Relaxed structures: amorphous SiO2/HfO2 with an oxide layer of 50% Ac and 50% Pm

Each slab has the added oxide between SiO2 below and HfO2 above. Learned potentials melted, quenched and relaxed it. DFT then relaxed only its middle, for up to 12 steps.

A slab (Ac4Hf24O108Pm4Si24), relaxed in r2SCAN:
164
Lattice="10.5 0 0 0 10.5 0 0 0 30" pbc="T T F"
O 6.974 1.133 5.328
O 4.211 0.313 5.509
O 9.504 0.503 5.518
O 8.792 3.213 5.518
O 1.548 0.157 5.552
Si 8.408 1.641 5.917
O 10.424 8.464 6.046
Si 5.689 0.572 6.179
Si 2.854 0.858 6.224
O 9.564 5.928 6.166
Si 0.152 10.073 6.212
O 3.076 2.492 6.299
O 7.142 5.053 6.445
Si 8.686 4.574 6.463
O 6.045 9.573 6.673
Si 9.586 7.378 6.943
O 8.088 7.968 7.042
O 4.683 4.481 7.062
O 5.433 1.809 7.215
Si 4.251 2.934 7.361
Si 5.97 5.375 7.509
O 8.391 1.663 7.552
O 5.741 6.997 7.588
Si 6.633 8.383 7.586
O 2.651 0.529 7.835
O 0.215 10.229 7.847
O 0.504 2.255 7.89
O 9.149 4.119 7.957
Si 9.465 2.589 8.353
Si 1.196 0.878 8.469
O 10.138 7.206 8.477
O 3.826 2.789 8.901
O 6.43 4.784 8.944
O 6.766 9.087 9.028
O 9.384 2.284 9.95
Si 10.078 6.747 10.021
O 0.978 0.734 10.059
O 8.899 10.247 10.236
O 0.288 5.305 10.302
Si 7.341 9.787 10.368
Si 3.681 3.13 10.461
Si 6.138 4.86 10.522
O 8.531 6.649 10.469
Si 9.949 0.907 10.634
O 6.454 0.604 10.738
O 2.215 3.611 10.926
O 4.618 4.367 10.876
O 6.026 6.434 11.006
O 0.299 7.803 11.022
O 4.011 1.773 11.295
O 7.143 4.005 11.366
Si 1.232 4.771 11.534
Si 7.423 7.096 11.585
O 7.307 8.711 11.585
Si 5.226 0.77 11.791
O 4.659 9.79 11.994
O 1.996 6.126 12.109
O 10.179 1.028 12.22
O 2.301 8.854 12.25
Si 1.301 7.615 12.294
O 0.427 4.044 12.698
Pm 8.632 4.22 13.006
O 7.633 6.41 13.009
Si 3.625 9.246 13.147
O 5.67 1.449 13.172
Si 9.59 0.92 13.733
O 8.174 1.704 13.702
O 0.498 7.653 13.722
Pm 2.318 2.142 13.81
Ac 5.055 5.704 13.762
O 4.135 7.936 13.898
O 3.31 0.047 14.073
O 9.461 9.881 14.202
Si 6.637 2.023 14.333
O 3.45 3.937 14.271
O 6.627 3.634 14.357
O 0.115 1.753 14.634
Si 0.027 8.766 14.891
O 8.864 4.9 15.068
O 1.201 9.481 15.659
O 6.447 1.357 15.759
O 9.529 7.86 15.78
Hf 10.316 5.908 15.979
O 0.692 3.998 16.14
O 2.341 1.801 16.232
O 5.376 5.479 16.223
Ac 7.532 9.657 16.52
Pm 3.355 9.955 16.484
O 5.351 8.9 16.633
Hf 0.435 2.144 16.677
Ac 3.129 4.33 16.705
Pm 7.317 4.406 16.698
O 1.627 6.475 16.806
O 9.249 1.057 17.109
O 9.252 5.683 17.514
Ac 5.234 7.068 18.377
O 3.889 0.446 18.513
O 3.139 8.514 18.497
O 10.402 2.826 18.611
O 4.167 3.218 18.586
O 6.979 0.397 18.688
O 7.095 2.969 18.656
O 7.14 5.624 18.704
Hf 1.673 7.112 18.742
O 7.468 8.279 18.658
O 10.44 8.262 18.745
Hf 8.682 1.66 18.983
O 3.082 5.646 19.003
Hf 5.349 1.603 19.144
Hf 8.884 6.769 19.246
O 0.386 5.796 19.576
O 1.703 0.143 20.218
O 9.012 0.122 20.187
Hf 3.478 9.697 20.206
Hf 10.493 4.034 20.337
Hf 3.711 4.215 20.3
Hf 6.977 4.357 20.327
Hf 7.036 9.467 20.305
Hf 0.163 9.448 20.386
O 5.301 5.415 20.51
O 5.293 0.256 20.636
O 5.352 8.278 20.593
O 8.787 2.815 20.739
O 1.843 3.341 20.748
O 8.731 5.332 20.651
O 1.837 8.085 20.742
O 5.366 2.871 20.797
O 8.782 8.14 20.847
O 0.071 4.072 22.44
O 3.563 4.072 22.437
O 7.075 4.07 22.44
O 0.07 9.32 22.433
O 3.567 9.319 22.432
O 7.075 9.319 22.434
O 0.068 1.543 22.634
O 3.566 1.543 22.632
O 7.071 1.542 22.629
O 0.067 6.791 22.633
O 3.569 6.792 22.632
O 7.067 6.79 22.628
Hf 1.817 2.659 22.923
Hf 5.318 2.656 22.916
Hf 8.82 2.66 22.921
Hf 1.817 7.906 22.914
Hf 5.319 7.906 22.917
Hf 8.818 7.908 22.915
Hf 0.068 0.068 24.02
Hf 3.567 0.067 24.019
Hf 7.07 0.071 24.019
Hf 0.067 5.321 24.026
Hf 3.567 5.32 24.024
Hf 7.068 5.322 24.023
O 1.817 1.214 24.449
O 5.319 1.215 24.441
O 8.817 1.217 24.448
O 1.82 4.024 24.4
O 5.315 4.025 24.388
O 8.823 4.026 24.398
O 1.816 6.467 24.447
O 5.319 6.468 24.45
O 8.814 6.469 24.447
O 1.82 9.271 24.389
O 5.319 9.274 24.387
O 8.821 9.274 24.39

A slab (Ac4Hf24O108Pm4Si24), relaxed in r2SCAN:
164
Lattice="10.5 0 0 0 10.5 0 0 0 30" pbc="T T F"
O 3.003 5.303 5.351
O 2.218 7.992 5.384
O 0.328 6.162 5.584
O 0.389 10.054 5.621
O 3.007 0.001 5.914
O 3.948 2.685 5.905
Si 1.937 6.441 5.889
O 8.006 0.011 6.042
O 5.602 4.932 6.131
O 9.13 8.247 6.11
Si 1.809 9.397 6.146
Si 4.059 4.326 6.197
O 8.254 5.712 6.349
Si 9.46 9.825 6.405
Si 9.542 6.713 6.462
Si 3.913 1.186 6.623
O 5.473 0.71 6.779
Si 6.841 5.403 7.128
Si 6.946 0.243 7.285
O 2.064 6.485 7.514
O 3.537 4.511 7.678
O 1.465 8.93 7.709
O 9.767 10.467 7.895
O 6.519 6.773 7.952
O 10.076 6.903 7.988
O 3.166 1.264 8.069
O 7.665 1.368 8.236
O 7.048 4.171 8.184
O 6.835 9.361 8.155
Si 1.074 7.456 8.349
Si 9.141 1.09 8.911
Si 6.793 7.977 9.011
O 10.055 2.446 9.147
Si 3.445 4.257 9.267
O 3.71 9.59 9.529
Si 3.016 0.567 9.562
O 2.218 3.212 9.567
O 4.943 3.848 9.767
Si 6.542 4.174 9.759
O 1.282 7.48 9.922
O 1.49 0.275 10.035
O 8.071 7.79 9.984
O 5.555 7.961 10.045
Si 0.684 3.065 10.112
O 3.094 5.59 10.099
O 9.274 0.409 10.381
O 0.203 4.581 10.397
O 6.891 5.558 10.535
O 3.9 1.335 10.729
O 7.309 3.105 10.705
Si 4.372 8.761 10.748
Si 2.3 6.714 10.915
Si 0.274 0.491 11.157
Si 7.781 6.739 11.219
O 0.599 2.107 11.415
O 3.369 7.748 11.507
Si 0.036 5.324 11.814
O 9.23 6.237 11.76
O 4.822 9.724 11.973
Si 4.692 0.867 12.083
O 6.306 1.222 12.098
O 1.396 6.153 12.13
Si 7.147 2.62 12.255
O 0.065 10.037 12.387
O 7.127 7.406 12.509
O 8.634 2.137 12.787
O 10.393 4.264 12.983
Ac 8.146 9.709 13.213
O 6.511 3.554 13.382
O 4.022 1.281 13.459
Si 9.769 2.954 13.678
O 0.497 1.946 14.006
Ac 7.107 5.786 14.625
O 6.206 10.163 14.848
O 9.024 3.594 14.951
Pm 3.764 10.143 15.02
O 9.449 0.092 15.13
O 8.164 8.016 15.135
Si 0.336 0.903 15.273
O 1.484 10.284 15.555
Pm 6.121 2.376 15.701
O 5.548 7.056 15.832
O 4.934 4.187 16.157
Ac 2.574 3.328 16.348
Hf 6.459 8.775 16.316
O 4.132 1.406 16.365
O 0.394 2.028 16.459
Pm 9.857 8.738 16.546
O 8.171 5.311 16.822
O 7.943 2.275 16.983
Hf 9.443 3.559 16.989
O 0.624 4.861 16.953
O 4.715 9.53 17.054
O 7.955 9.534 17.334
Ac 4.695 5.926 18.073
Hf 4.405 0.613 18.366
O 2.714 4.505 18.435
O 6.622 7.511 18.432
O 5.842 2.09 18.498
O 9.891 7.209 18.486
O 10.24 9.853 18.515
O 2.659 1.918 18.587
O 2.447 7.153 18.552
Pm 7.969 0.761 18.746
Hf 8.091 6.071 18.693
O 10.035 2.016 18.788
Hf 1.026 5.695 18.793
O 9.495 4.594 19.006
O 2.887 9.932 19.093
Hf 1.145 0.576 19.234
O 6.737 4.757 19.245
O 5.814 10.129 19.451
Hf 6.029 3.16 20.237
Hf 2.86 3.29 20.208
Hf 2.637 8.289 20.221
Hf 9.853 8.507 20.209
O 4.458 4.435 20.342
Hf 6.461 8.489 20.256
Hf 9.925 3.184 20.359
O 1.108 4.401 20.395
O 8.202 9.606 20.415
O 8.127 7.041 20.643
O 4.546 7.558 20.566
O 4.404 1.864 20.723
O 7.99 2.307 20.655
O 0.971 7.071 20.68
O 0.997 9.646 20.681
O 1.07 1.882 20.793
O 2.772 3.069 22.394
O 6.269 3.069 22.39
O 9.77 3.071 22.391
O 2.772 8.316 22.377
O 6.275 8.32 22.376
O 9.778 8.317 22.375
O 2.773 0.541 22.581
O 6.272 0.543 22.585
O 9.775 0.543 22.579
O 2.775 5.787 22.577
O 6.273 5.79 22.569
O 9.774 5.789 22.575
Hf 1.024 1.657 22.873
Hf 4.522 1.658 22.877
Hf 8.024 1.658 22.874
Hf 1.025 6.904 22.857
Hf 4.524 6.906 22.856
Hf 8.024 6.907 22.855
Hf 2.774 4.322 23.975
Hf 6.273 4.325 23.97
Hf 9.772 4.323 23.973
Hf 2.773 9.565 23.965
Hf 6.274 9.567 23.966
Hf 9.775 9.566 23.962
O 1.019 3.024 24.347
O 8.021 3.029 24.346
O 1.023 8.268 24.333
O 4.527 8.273 24.328
O 8.026 8.274 24.328
O 1.023 0.21 24.394
O 4.52 0.214 24.4
O 8.027 0.215 24.395
O 4.525 3.027 24.351
O 1.024 5.467 24.391
O 4.525 5.471 24.391
O 8.02 5.473 24.389

A slab (Ac4Hf24O108Pm4Si24), relaxed in r2SCAN:
164
Lattice="10.5 0 0 0 10.5 0 0 0 29" pbc="T T F"
O 5.545 3.432 5.035
O 0.218 3.483 5.03
O 7.656 1.917 5.104
O 2.867 2.865 5.069
O 0.972 0.906 5.167
O 0.403 8.743 5.224
O 8.999 10.304 5.223
O 10.279 6.094 5.341
O 8.203 4.44 5.44
Si 1.363 2.436 5.557
Si 7.058 3.302 5.652
Si 0.024 10.211 5.745
Si 9.795 4.607 5.791
O 2.228 7.192 5.753
Si 4.264 2.882 5.915
Si 7.805 0.562 5.969
Si 0.621 7.326 5.964
O 6.435 10.212 5.965
O 4.045 9.175 6.214
O 4.459 1.349 6.443
Si 5.028 10.358 6.747
Si 3.308 7.849 6.762
O 4.31 6.599 7.052
O 1.403 2.57 7.179
O 6.815 3.069 7.223
O 4.238 3.925 7.172
O 10.083 4.404 7.402
O 0.079 10.281 7.383
O 8.265 0.832 7.514
O 0.199 7.421 7.548
O 2.075 5.135 7.584
Si 3.682 5.298 7.806
Si 1.043 3.939 7.979
O 2.537 8.238 8.151
O 5.268 10.115 8.326
Si 9.358 0.05 8.435
Si 6.898 3.239 8.816
Si 1.161 7.729 8.763
O 6.521 4.749 9.182
O 8.678 9.409 9.328
O 5.874 2.16 9.439
O 8.357 2.922 9.408
O 3.809 5.78 9.362
O 10.08 1.049 9.535
O 0.966 3.606 9.549
O 3.459 2.944 9.931
O 8.631 6.283 9.943
Si 5.006 9.74 9.881
O 4.071 8.428 10.188
Si 7.204 5.712 10.345
O 0.934 7.685 10.277
O 4.193 0.487 10.528
Si 9.127 2.001 10.497
Si 4.698 2.082 10.549
Si 4.413 6.823 10.48
O 6.002 6.811 10.521
O 6.386 9.518 10.628
Si 2.046 3.087 10.723
Si 7.954 9.756 10.786
O 8.106 0.858 11.129
O 1.786 1.779 11.573
O 2.033 4.464 11.589
O 9.529 2.919 11.73
Ac 10.018 5.505 11.733
O 7.388 4.95 11.756
O 3.702 6.476 11.88
O 8.581 8.865 11.917
Ac 1.911 9.84 11.893
O 5.16 2.528 11.994
Si 2.779 5.406 12.727
Pm 7.316 2.99 12.974
O 0.267 9.121 13.287
Si 9.305 8.53 13.379
O 1.538 6.116 13.459
O 9.167 6.897 13.459
O 3.441 9.785 13.579
O 3.56 4.536 13.806
O 6.375 1.585 14.405
Ac 3.894 2.014 14.363
O 7.645 4.431 14.648
O 8.34 8.963 14.576
Pm 7.26 6.731 14.775
O 5.741 8.515 14.952
O 1.823 1.031 15.312
Hf 3.921 8.998 15.302
O 0.441 3.329 15.486
Pm 2.099 5.239 15.676
Pm 7.042 10.442 15.682
O 9.587 0.933 15.881
Si 0.533 1.729 15.9
O 3.493 7.156 16.01
O 4.557 0.255 16.098
O 3.483 3.515 16.291
Ac 8.834 3.912 16.673
O 8.259 6.388 16.725
O 7.795 1.666 17.545
O 0.475 1.844 17.622
O 0.241 5.819 17.592
O 2.98 9.105 17.685
O 8.174 9.206 17.667
O 5.451 5.619 17.792
O 0.179 9.109 17.811
O 2.872 5.575 17.926
O 5.495 9.018 17.863
O 5.151 2.096 18.028
Hf 9.423 7.444 17.988
Hf 4.268 0.207 18.122
Hf 9.366 0.342 18.051
Hf 4.205 3.949 18.059
Hf 4.029 7.303 18.091
O 7.772 3.946 18.969
O 2.622 0.538 19.264
Hf 6.779 2.11 19.286
O 2.681 3.578 19.304
Hf 1.344 5.585 19.306
Hf 1.55 9.163 19.271
Hf 1.326 2.169 19.432
Hf 6.692 5.588 19.399
O 7.931 7.246 19.37
Hf 6.85 9.079 19.363
O 2.589 7.405 19.529
O 7.958 0.348 19.625
O 5.437 0.25 19.802
O 0.108 0.361 19.788
O 0.175 3.873 19.816
O 0.09 7.302 19.768
O 5.367 7.328 19.812
O 5.409 3.907 19.862
O 1.291 2.093 21.469
O 6.54 2.092 21.467
O 1.293 5.594 21.47
O 6.543 5.594 21.47
O 1.292 9.093 21.469
O 6.542 9.092 21.47
O 4.013 2.091 21.664
O 9.264 2.09 21.663
O 4.013 5.589 21.664
O 9.264 5.59 21.665
O 4.014 9.088 21.665
O 9.264 9.09 21.665
Hf 5.127 0.34 21.952
Hf 10.377 0.34 21.952
Hf 5.127 3.839 21.952
Hf 10.379 3.839 21.953
Hf 5.128 7.34 21.954
Hf 10.378 7.341 21.953
Hf 2.542 2.089 23.053
Hf 7.791 2.088 23.053
Hf 2.542 5.588 23.055
Hf 7.792 5.588 23.054
Hf 2.542 9.087 23.054
Hf 7.792 9.088 23.053
O 1.246 0.342 23.426
O 6.495 0.344 23.425
O 1.245 3.842 23.427
O 6.496 3.842 23.425
O 1.245 7.344 23.429
O 6.495 7.343 23.428
O 3.687 0.338 23.475
O 8.937 0.338 23.475
O 3.688 3.838 23.478
O 8.938 3.838 23.477
O 3.686 7.336 23.477
O 8.936 7.338 23.477

A slab (Ac4Hf24O108Pm4Si24), relaxed in r2SCAN:
164
Lattice="10.5 0 0 0 10.5 0 0 0 30" pbc="T T F"
O 1.528 5.65 5.459
O 10.086 7.745 5.558
O 7.409 8.107 5.646
O 4.692 8.739 5.599
O 2.846 0.21 5.707
O 0.362 1.265 5.734
O 2.357 2.89 5.66
O 3.949 4.829 6.084
Si 0.961 7.053 6.14
O 2.122 8.178 6.079
O 8.904 10.155 6.128
Si 1.901 1.433 6.222
Si 2.369 4.428 6.214
Si 8.849 8.543 6.279
Si 3.306 9.261 6.306
O 8.444 2.309 6.359
O 6.804 4.389 6.372
Si 5.981 8.136 6.41
Si 9.491 1.085 6.579
Si 5.364 5.053 6.853
O 5.612 6.641 6.893
Si 8.04 3.655 7.183
O 9.398 4.539 7.435
O 1.598 4.3 7.669
O 0.579 6.617 7.657
O 6.166 9.104 7.718
O 1.927 1.31 7.855
O 8.875 8.168 7.853
O 3.611 9.394 7.905
O 9.86 1.13 8.167
Si 0.256 5.11 8.173
O 5.057 4.369 8.284
O 7.438 3.297 8.66
Si 4.966 9.235 8.796
Si 0.757 1.27 8.971
Si 6.013 3.644 9.317
Si 8.626 7.886 9.432
O 7.433 6.756 9.596
O 5.346 2.27 9.722
O 4.585 7.936 9.685
O 0.113 4.846 9.76
O 1.075 10.428 9.811
O 0.729 2.409 10.035
O 5.301 10.313 9.959
O 8.215 9.252 10.166
O 9.879 7.302 10.261
O 6.216 4.576 10.634
Si 5.881 1.116 10.727
O 7.527 1.057 10.897
Si 0.472 3.729 10.903
Si 6.905 6.049 10.963
O 3.296 6.351 11.236
Si 4.35 7.574 11.232
Si 0.846 10.059 11.347
O 2.025 3.942 11.494
O 1.25 8.514 11.453
Si 8.254 10.174 11.512
O 5.809 7.004 11.718
Si 0.085 7.404 11.739
O 9.855 0.061 11.817
O 8.022 5.66 12.024
O 9.933 3.376 12.068
O 5.46 1.649 12.176
Si 2.346 5.418 12.158
O 0.864 6.051 12.169
O 3.918 8.735 12.298
O 1.884 0.242 12.441
Pm 7.589 3.325 12.612
O 7.425 9.538 12.712
O 9.714 7.953 12.927
Si 2.982 9.741 13.296
Pm 3.613 2.676 13.352
O 3.083 5.066 13.519
O 8.26 1.682 13.708
O 3.946 0.333 13.933
Pm 10.485 1.688 13.978
Ac 7.833 7.054 14.043
O 5.824 5.522 14.115
O 2.285 8.758 14.348
Ac 6.346 0.346 14.567
O 5.568 2.997 14.559
O 2.084 2.401 14.863
Ac 3.982 6.946 14.935
O 7.81 4.334 15.142
Si 6.185 4.366 15.205
O 9.751 6.113 15.232
O 9.959 0.012 15.365
O 6.22 8.201 15.684
O 9.986 2.729 16.073
Ac 0.244 8.193 16.063
O 2.044 6.391 16.16
O 7.362 1.347 16.529
Hf 9.384 4.688 16.552
O 5.656 4.881 16.647
O 5.104 10.326 16.926
Hf 9.333 1.007 16.977
Pm 2.313 2.669 17.106
O 4.625 2.466 17.567
O 4.152 7.394 17.607
Hf 5.7 8.566 17.582
O 8.995 9.487 17.604
O 9.231 6.317 17.737
O 0.79 0.969 17.836
O 0.774 4.429 17.771
Hf 2.501 6.371 18.035
Hf 6.109 1.146 18.09
O 8.045 4.08 18.265
O 1.301 8.024 18.36
Hf 5.342 4.144 18.514
O 3.477 4.669 18.46
O 7.099 7.735 18.793
O 8.18 1.169 18.915
O 6.24 9.971 19.271
Hf 8.172 6.168 19.381
Hf 8.264 9.465 19.382
O 6.113 2.55 19.632
O 2.1 2.639 19.649
Hf 0.811 4.152 19.718
Hf 0.967 0.977 19.815
O 10.043 2.543 19.976
Hf 8.064 3.007 19.98
O 1.754 6.018 19.973
O 6.454 5.09 20.091
O 9.427 7.756 20.064
Hf 0.872 8.046 20.279
O 2.136 9.901 20.334
O 9.477 4.927 20.414
O 9.88 10.221 20.395
O 0.819 1.301 21.997
O 4.319 1.3 21.999
O 7.822 1.302 21.998
O 0.821 6.549 21.997
O 4.32 6.55 21.994
O 7.82 6.552 21.996
O 0.824 4.023 22.193
O 4.322 4.023 22.194
O 7.822 4.025 22.192
O 0.826 9.274 22.195
O 4.322 9.273 22.195
O 7.822 9.275 22.193
Hf 2.573 5.138 22.481
Hf 6.072 5.138 22.48
Hf 9.573 5.138 22.479
Hf 2.575 10.388 22.484
Hf 6.072 10.389 22.483
Hf 9.574 10.388 22.481
Hf 0.823 2.551 23.582
Hf 4.323 2.553 23.583
Hf 7.823 2.553 23.582
Hf 0.824 7.801 23.581
Hf 4.322 7.8 23.581
Hf 7.821 7.802 23.581
O 2.57 1.26 23.954
O 6.072 1.26 23.954
O 9.573 1.256 23.954
O 2.573 3.701 24.011
O 6.073 3.7 24.008
O 9.573 3.697 24.004
O 2.575 6.509 23.951
O 6.071 6.509 23.951
O 9.571 6.506 23.951
O 6.072 8.949 24.009
O 9.573 8.946 24.005
O 2.573 8.95 24.013

A slab (Ac4Hf24O108Pm4Si24), relaxed in r2SCAN:
164
Lattice="10.5 0 0 0 10.5 0 0 0 30" pbc="T T F"
O 2.196 9.582 5.344
O 3.457 1.497 5.483
O 4.907 9.695 5.502
O 2.229 6.995 5.629
O 3.56 4.339 5.726
O 10.252 8.343 5.859
Si 3.481 10.419 5.914
Si 1.383 8.343 6.063
O 7.583 8.795 6.114
Si 3.714 2.834 6.413
Si 2.72 5.62 6.393
O 10.402 2.577 6.624
Si 6.082 9.27 6.579
O 9.355 0.16 6.699
O 1.267 4.969 6.713
Si 9.071 9.065 6.77
O 5.261 2.635 6.933
O 6.335 0.138 7.394
Si 0.986 3.529 7.387
O 5.471 8.047 7.443
Si 9.438 1.567 7.48
O 2.467 2.821 7.51
O 7.912 2.169 7.633
O 3.667 6.087 7.639
O 3.37 10.364 7.554
Si 6.341 1.71 7.749
O 1.453 8.596 7.669
O 9.073 8.654 8.358
Si 4.519 7.212 8.451
Si 2.511 9.425 8.572
O 0.241 3.894 8.761
O 10.253 1.353 8.874
O 9.43 6.233 9.099
O 3.45 8.221 9.162
O 5.973 1.823 9.326
O 5.412 6.314 9.419
Si 8.958 7.681 9.629
O 1.833 10.335 9.669
Si 10.049 4.894 9.846
Si 0.765 0.995 10.092
O 7.458 7.704 10.245
O 8.763 4.028 10.421
O 1.606 2.263 10.611
Si 6.217 6.778 10.748
O 9.916 8.259 10.792
Si 5.733 1.76 10.9
O 0.466 5.377 11.045
O 4.16 1.922 11.209
O 10.489 0.278 11.332
Si 2.833 2.82 11.545
O 3.162 4.356 11.456
O 6.808 5.488 11.497
Si 7.72 4.19 11.631
O 5.13 7.51 11.647
O 6.21 0.475 11.749
O 6.684 2.901 11.665
Si 0.158 9.227 11.835
Pm 2.25 6.297 12.016
O 1.629 8.656 12.149
O 2.417 2.442 13.088
O 8.437 4.126 13.089
Ac 4.965 9.304 13.06
O 9.947 9.242 13.336
Pm 7.271 1.572 13.676
O 8.49 7.088 13.656
O 0.778 6.347 13.791
O 3.473 7.246 14.009
O 7.363 9.563 14.025
O 2.902 10.472 14.025
Hf 9.593 5.469 14.166
Si 8.648 8.602 14.186
Si 2.525 1.487 14.361
Pm 1.454 8.557 14.628
O 9.113 1.665 14.694
O 5.571 0.607 15.011
O 1.15 1.578 15.237
O 0.065 3.94 15.301
O 6.158 3.084 15.44
Si 4.204 6.864 15.422
O 3.526 2.181 15.508
Si 10.241 2.377 15.515
O 5.817 7.17 15.474
O 9.221 8.596 15.734
Si 5.113 1.923 15.861
O 8.834 5.836 16.043
O 3.986 5.407 16.061
O 3.661 8.092 16.381
O 1.05 7.126 16.549
Pm 6.61 5.144 16.61
O 1.662 9.765 16.563
Ac 5.821 9.303 16.915
O 10.003 2.094 17.134
Hf 9.485 7.251 17.282
O 5.168 1.427 17.406
Ac 1.931 4.884 17.384
Ac 1.849 1.213 17.772
Hf 2.099 8.319 17.834
O 7.518 7.323 18.083
O 8.219 4.36 18.446
O 5.719 4.321 18.498
O 3.604 9.681 18.48
O 3.156 3.038 18.597
O 0.026 6.138 18.64
O 0.171 8.847 18.633
O 3.123 6.717 18.727
Hf 9.106 2.676 18.884
Hf 4.981 2.615 19.144
O 6.857 9.608 19.12
O 0.389 3.518 19.304
O 7.137 2.099 19.381
O 9.265 0.806 19.951
Hf 7.095 7.681 20.061
O 1.74 0.401 20.161
Hf 6.988 4.606 20.217
Hf 10.313 5.145 20.333
Hf 0.018 9.824 20.331
O 5.099 0.873 20.411
O 5.666 6.232 20.353
Hf 3.626 10.009 20.421
Hf 7.181 0.423 20.466
O 8.395 6.194 20.509
Hf 3.422 6.539 20.642
O 1.798 5.484 20.735
O 2.187 8.373 20.842
O 8.81 3.6 20.895
O 5.129 8.611 20.908
O 8.683 8.887 20.913
O 5.405 3.502 20.956
O 0.064 4.779 22.534
O 3.563 4.777 22.536
O 7.065 4.779 22.535
O 0.063 10.027 22.517
O 3.56 10.026 22.516
O 7.062 10.027 22.518
O 0.065 2.256 22.725
O 3.568 2.253 22.725
O 7.067 2.255 22.727
O 0.064 7.5 22.717
O 3.565 7.501 22.719
O 7.064 7.5 22.718
Hf 1.816 3.37 23.021
Hf 5.316 3.369 23.022
Hf 8.815 3.371 23.021
Hf 1.814 8.618 23.001
Hf 5.315 8.618 23.001
Hf 8.815 8.616 23.001
Hf 0.065 0.781 24.104
Hf 3.566 0.779 24.104
Hf 7.066 0.781 24.105
Hf 0.064 6.037 24.114
Hf 3.564 6.038 24.115
Hf 7.064 6.037 24.115
O 1.816 1.931 24.541
O 5.317 1.93 24.543
O 8.816 1.93 24.543
O 1.812 4.745 24.49
O 5.314 4.746 24.489
O 8.813 4.745 24.49
O 1.813 7.187 24.534
O 5.314 7.188 24.536
O 8.814 7.186 24.536
O 1.816 9.992 24.469
O 5.313 9.992 24.468
O 8.817 9.99 24.469

A slab (Ac4Hf24O108Pm4Si24), relaxed in r2SCAN:
164
Lattice="10.5 0 0 0 10.5 0 0 0 30" pbc="T T F"
O 2.8 1.732 5.287
O 3.78 4.45 5.38
O 2.109 9.531 5.52
O 5.702 6.305 5.635
O 2.849 6.98 5.712
Si 4.111 5.93 6.031
Si 3.501 2.99 6.07
O 8.087 7.658 6.106
Si 2.239 0.499 6.218
O 0.204 7.961 6.418
Si 1.842 8.138 6.361
O 8.111 5.045 6.508
Si 7.133 6.383 6.508
O 0.777 1.049 6.645
O 4.866 2.257 6.56
O 9.102 10.183 6.623
O 8.94 2.442 6.933
Si 9.228 8.556 6.875
Si 9.775 1.052 7.232
O 2.535 3.349 7.334
O 3.264 0.193 7.499
Si 8.142 3.76 7.533
O 4.159 5.885 7.655
O 6.579 3.515 7.811
O 2.259 8.384 7.93
Si 5.511 2.351 8.034
O 6.653 6.576 8.05
O 4.837 8.443 8.064
Si 3.508 9.333 8.393
Si 5.133 6.892 8.498
O 8.918 8.432 8.466
O 6.283 1.079 8.68
O 9.939 0.973 8.852
Si 2.794 3.078 8.903
O 8.663 4.085 9.044
O 10.272 6.1 8.963
O 4.367 2.756 9.103
O 0.476 3.451 9.456
Si 9.702 7.532 9.539
O 2.072 1.732 9.573
Si 9.978 4.695 9.72
Si 0.438 1.843 9.804
O 2.812 4.49 9.824
O 4.836 6.563 10.026
O 0.528 8.299 10.02
O 3.045 9.312 10.034
Si 6.495 0.721 10.316
O 8.073 0.811 10.635
Si 3.639 5.568 10.747
O 8.585 7.213 10.68
O 5.89 9.79 10.664
Si 1.937 8.283 10.809
O 2.565 6.802 11.037
O 0.054 1.427 11.297
O 5.769 1.851 11.259
O 9.84 4.976 11.296
Si 9.092 0.83 11.892
O 4.558 4.989 11.902
Si 8.969 6.205 11.96
Pm 6.02 7.868 12.001
O 1.492 8.935 12.242
Ac 3.649 0.754 12.279
O 9.441 9.768 12.259
O 7.58 5.649 12.473
Pm 6.326 3.597 12.639
O 9.964 7.173 12.806
Si 10.472 8.732 13.006
O 8.61 1.756 13.089
O 4.499 9.291 13.114
O 4.609 2.65 13.644
O 2.119 2.081 13.883
O 6.4 7.702 14.061
O 2.971 4.625 14.537
O 0.083 9.097 14.526
Si 3.273 3.006 14.55
Pm 10.444 1.435 14.989
Hf 4.902 8.605 15.029
O 3.494 7.205 15.173
Si 3.501 5.659 15.679
O 3.68 2.636 16.067
O 10.39 3.41 16.073
O 4.28 10.159 16.139
O 1.344 0.236 16.161
O 4.93 5.166 16.255
O 7.328 3.96 16.391
O 6.435 1.464 16.554
Ac 1.01 8.404 16.699
O 6.178 8.516 16.663
O 2.386 5.783 16.897
O 9.269 1.251 17.008
Hf 5.477 3.107 17.107
Hf 8.911 3.279 17.312
Ac 6.92 6.353 17.474
Hf 5.782 10.351 17.49
O 9.684 7.079 17.627
Ac 2.392 1.401 17.826
O 3.427 3.808 18.44
Si 2.719 5.263 18.406
O 4.837 1.592 18.487
O 8.602 4.893 18.734
O 0.567 9.97 18.686
O 6.062 4.107 18.809
O 7.709 10 18.79
Hf 9.383 0.697 18.917
O 1.204 4.905 18.993
O 4.404 9.748 18.994
O 3.871 6.154 19.09
O 8.256 2.337 19.227
O 0.408 2.189 19.287
Hf 10.136 6.248 19.34
O 1.411 7.498 19.476
O 6.532 7.544 19.741
Hf 4.507 3.916 20.343
Hf 4.545 0.84 20.413
Hf 7.62 3.826 20.353
Pm 4.329 7.966 20.38
O 2.997 2.231 20.515
O 9.484 7.737 20.502
Hf 7.734 8.887 20.482
Hf 0.804 9.062 20.481
Hf 1.171 3.484 20.584
O 5.824 2.39 20.771
O 9.742 4.62 20.939
O 9.559 10.272 20.909
O 2.653 9.931 20.975
O 2.699 4.78 21.068
O 6.089 5.024 21.084
O 6.048 10.02 21.071
O 0.868 3.597 22.649
O 4.369 3.596 22.646
O 7.869 3.595 22.648
O 0.867 8.847 22.645
O 4.369 8.845 22.646
O 7.868 8.846 22.647
O 0.868 0.873 22.843
O 4.369 0.872 22.842
O 7.869 0.873 22.844
O 0.87 6.125 22.84
O 4.369 6.123 22.844
O 7.87 6.122 22.843
Hf 2.618 5.011 23.131
Hf 6.119 5.011 23.131
Hf 9.619 5.01 23.131
Hf 2.618 10.261 23.128
Hf 6.119 10.26 23.131
Hf 9.618 10.261 23.131
Hf 0.869 2.346 24.232
Hf 4.369 2.346 24.229
Hf 7.869 2.347 24.232
Hf 0.869 7.595 24.229
Hf 4.369 7.596 24.231
Hf 7.87 7.595 24.23
O 2.622 3.641 24.603
O 6.115 3.641 24.604
O 9.616 3.642 24.605
O 2.617 8.891 24.602
O 6.118 8.89 24.604
O 9.617 8.891 24.604
O 2.618 1.2 24.654
O 6.119 1.2 24.655
O 9.619 1.202 24.656
O 2.618 6.45 24.656
O 9.621 6.45 24.656
O 6.12 6.45 24.655
